Relaxed structures: R-3m PdCoO2(0001) on Pm-3m SrHg(111)

4 cells of PdCoO2(0001) on 1 of SrHg(111), with [11-20] along [10-1]; the film is strained by −0.9% and −0.9% in the plane and +0.5% along its normal. The learned potential PET-MAD placed the film on the substrate, for up to three pairs of terminations. DFT then relaxed up to 6 Å on each side of the interface, with the rest of the substrate held and the rest of the film rigid, and the same atoms of each slab alone.

The interface (8 Co, 6 Hg, 16 O, 8 Pd and 6 Sr atoms), relaxed in r2SCAN+rVV10:
44
Lattice="5.5842 0 0 -2.7921 4.8361 0 0 0 38.4" pbc="T T F"
Hg 0.003 3.227 7.429
Sr 2.797 1.614 8.299
Hg 0.002 0.001 9.439
Sr 0.002 3.225 10.671
Hg 2.791 1.616 11.717
Sr 0 0 12.887
Hg 0 3.224 14.027
Sr 2.776 1.621 15.126
Hg 5.555 0.017 16.199
Sr -0.013 3.231 17.402
Hg 2.796 1.609 18.298
Sr 5.575 0.004 19.482
O -0.01 1.644 21.107
O 2.782 1.616 21.089
O -1.381 4.02 21.107
O 1.362 4.02 21.107
Co 1.397 0.816 22.093
Co 4.168 0.816 22.092
Co -0.01 3.228 22.099
Co 2.782 3.216 22.092
O 2.783 0.007 23.062
O 5.574 0.004 23.06
O 1.389 2.421 23.062
O 4.176 2.421 23.062
Pd 2.78 0.006 25.049
Pd 5.572 0.005 25.046
Pd 1.386 2.422 25.049
Pd 4.175 2.422 25.049
O 2.778 0.007 27.045
O 5.57 0.007 27.045
O 1.382 2.425 27.045
O 4.174 2.425 27.045
Co -0.015 1.619 28.011
Co 2.777 1.619 28.011
Co -1.411 4.037 28.011
Co 1.381 4.037 28.011
O 1.382 0.813 28.96
O 4.174 0.813 28.96
O -0.014 3.231 28.96
O 2.778 3.231 28.96
Pd 1.394 0.825 31.032
Pd 4.186 0.825 31.032
Pd -0.002 3.243 31.032
Pd 2.79 3.243 31.032

The strained slab of R-3m PdCoO2(0001) alone (8 Co, 16 O and 8 Pd atoms), relaxed in r2SCAN+rVV10:
32
Lattice="5.5842 0 0 -2.7921 4.8361 0 0 0 23.04" pbc="T T F"
O -0.014 1.615 6.577
O 2.778 1.616 6.578
O -1.411 4.034 6.577
O 1.381 4.034 6.578
Co 1.381 0.81 7.466
Co 4.173 0.81 7.466
Co -0.015 3.228 7.466
Co 2.777 3.228 7.466
O 2.777 0.004 8.464
O 5.569 0.004 8.464
O 1.381 2.422 8.464
O 4.173 2.422 8.464
Pd 2.776 0.003 10.443
Pd 5.568 0.003 10.443
Pd 1.38 2.421 10.443
Pd 4.171 2.421 10.443
O 2.774 0.002 12.444
O 5.566 0.002 12.444
O 1.378 2.42 12.444
O 4.17 2.42 12.444
Co -0.019 1.614 13.41
Co 2.773 1.614 13.41
Co -1.415 4.032 13.41
Co 1.377 4.032 13.41
O 1.378 0.808 14.358
O 4.17 0.808 14.358
O -0.018 3.226 14.358
O 2.774 3.226 14.358
Pd 1.391 0.82 16.43
Pd 4.183 0.82 16.43
Pd -0.006 3.238 16.43
Pd 2.787 3.238 16.43

The interface (8 Co, 6 Hg, 16 O, 8 Pd and 6 Sr atoms), relaxed in r2SCAN+rVV10:
44
Lattice="5.5842 0 0 -2.7921 4.8361 0 0 0 38.4" pbc="T T F"
Sr -2.787 4.835 7.095
Hg 0.003 3.221 8.263
Sr 2.797 1.611 9.441
Hg 0.002 0 10.501
Sr 0.003 3.223 11.692
Hg 2.792 1.612 12.82
Sr 0 0 13.96
Hg 0.023 3.211 15.089
Sr 2.815 1.596 16.139
Hg -2.752 4.804 17.48
Hg 2.939 1.472 19.169
Sr 0.152 3.085 19.645
O 0.161 1.469 21.397
O 2.954 1.464 21.446
O -1.234 3.883 21.399
O 1.555 3.882 21.397
Co -1.233 2.272 22.41
Co 1.556 2.272 22.41
Co -2.631 4.689 22.376
Co 0.161 4.687 22.41
O 1.55 0.655 23.366
O 4.356 0.655 23.366
O 0.162 3.077 23.372
O 2.953 3.085 23.366
Pd 1.558 0.656 25.354
Pd 4.354 0.656 25.354
Pd 0.164 3.075 25.358
Pd 2.956 3.078 25.354
O 1.563 0.655 27.352
O 4.355 0.655 27.352
O 0.167 3.073 27.352
O 2.959 3.073 27.352
Co 0.166 1.461 28.318
Co 2.958 1.461 28.318
Co -1.23 3.879 28.318
Co 1.562 3.879 28.318
O -1.23 2.268 29.267
O 1.562 2.268 29.267
O -2.626 4.686 29.267
O 0.167 4.686 29.267
Pd -1.234 2.284 31.338
Pd 1.558 2.284 31.338
Pd -2.63 4.702 31.338
Pd 0.162 4.702 31.338

The interface (8 Co, 6 Hg, 16 O, 8 Pd and 6 Sr atoms), relaxed in r2SCAN+rVV10:
44
Lattice="5.5842 0 0 -2.7921 4.8361 0 0 0 38.4" pbc="T T F"
Sr -2.787 4.835 7.159
Hg 0.003 3.221 8.327
Sr 2.797 1.611 9.504
Hg 0.002 0 10.564
Sr 0.003 3.223 11.755
Hg 2.792 1.612 12.884
Sr 0 0 14.024
Hg 0.021 3.213 15.115
Sr 2.796 1.612 16.184
Hg 5.572 0.019 18.511
Sr -0.012 3.242 18.813
Hg 2.778 1.632 19.238
Pd 0.007 0.007 21.271
Pd 2.797 0.015 21.367
Pd -1.396 2.424 21.366
Pd 1.394 2.431 21.375
O 2.778 0.008 23.5
O 5.573 0.015 23.457
O -1.403 2.438 23.5
O 1.374 2.439 23.501
Co -0.015 1.627 24.451
Co 2.778 1.628 24.455
Co -1.411 4.047 24.45
Co 1.383 4.047 24.451
O 1.381 0.821 25.425
O 4.175 0.821 25.425
O -0.014 3.24 25.428
O 2.778 3.241 25.425
Pd 1.381 0.824 27.419
Pd 4.173 0.824 27.419
Pd -0.015 3.243 27.419
Pd 2.777 3.243 27.419
O 1.381 0.829 29.381
O 4.173 0.829 29.381
O -0.015 3.247 29.381
O 2.777 3.247 29.381
Co 2.776 0.024 30.378
Co 5.568 0.024 30.378
Co 1.38 2.442 30.378
Co 4.172 2.442 30.378
O -0.016 1.636 31.254
O 2.777 1.636 31.254
O -1.412 4.054 31.254
O 1.381 4.054 31.254

The strained slab of R-3m PdCoO2(0001) alone (8 Co, 16 O and 8 Pd atoms), relaxed in r2SCAN+rVV10:
32
Lattice="5.5842 0 0 -2.7921 4.8361 0 0 0 23.04" pbc="T T F"
Pd 2.78 0.017 6.594
Pd 5.572 0.017 6.594
Pd 1.384 2.435 6.594
Pd 4.176 2.435 6.594
O 2.775 0.012 8.651
O 5.567 0.012 8.651
O 1.379 2.43 8.651
O 4.171 2.43 8.651
Co -0.018 1.624 9.618
Co 2.775 1.624 9.618
Co -1.414 4.042 9.618
Co 1.379 4.042 9.618
O 1.379 0.818 10.592
O 4.171 0.818 10.592
O -0.017 3.236 10.592
O 2.775 3.236 10.592
Pd 1.378 0.82 12.594
Pd 4.17 0.82 12.594
Pd -0.018 3.238 12.594
Pd 2.774 3.238 12.594
O 1.378 0.825 14.556
O 4.17 0.825 14.556
O -0.018 3.243 14.556
O 2.774 3.243 14.556
Co 2.773 0.02 15.553
Co 5.565 0.02 15.553
Co 1.377 2.438 15.553
Co 4.169 2.438 15.553
O -0.019 1.632 16.429
O 2.774 1.632 16.429
O -1.415 4.05 16.429
O 1.377 4.05 16.429
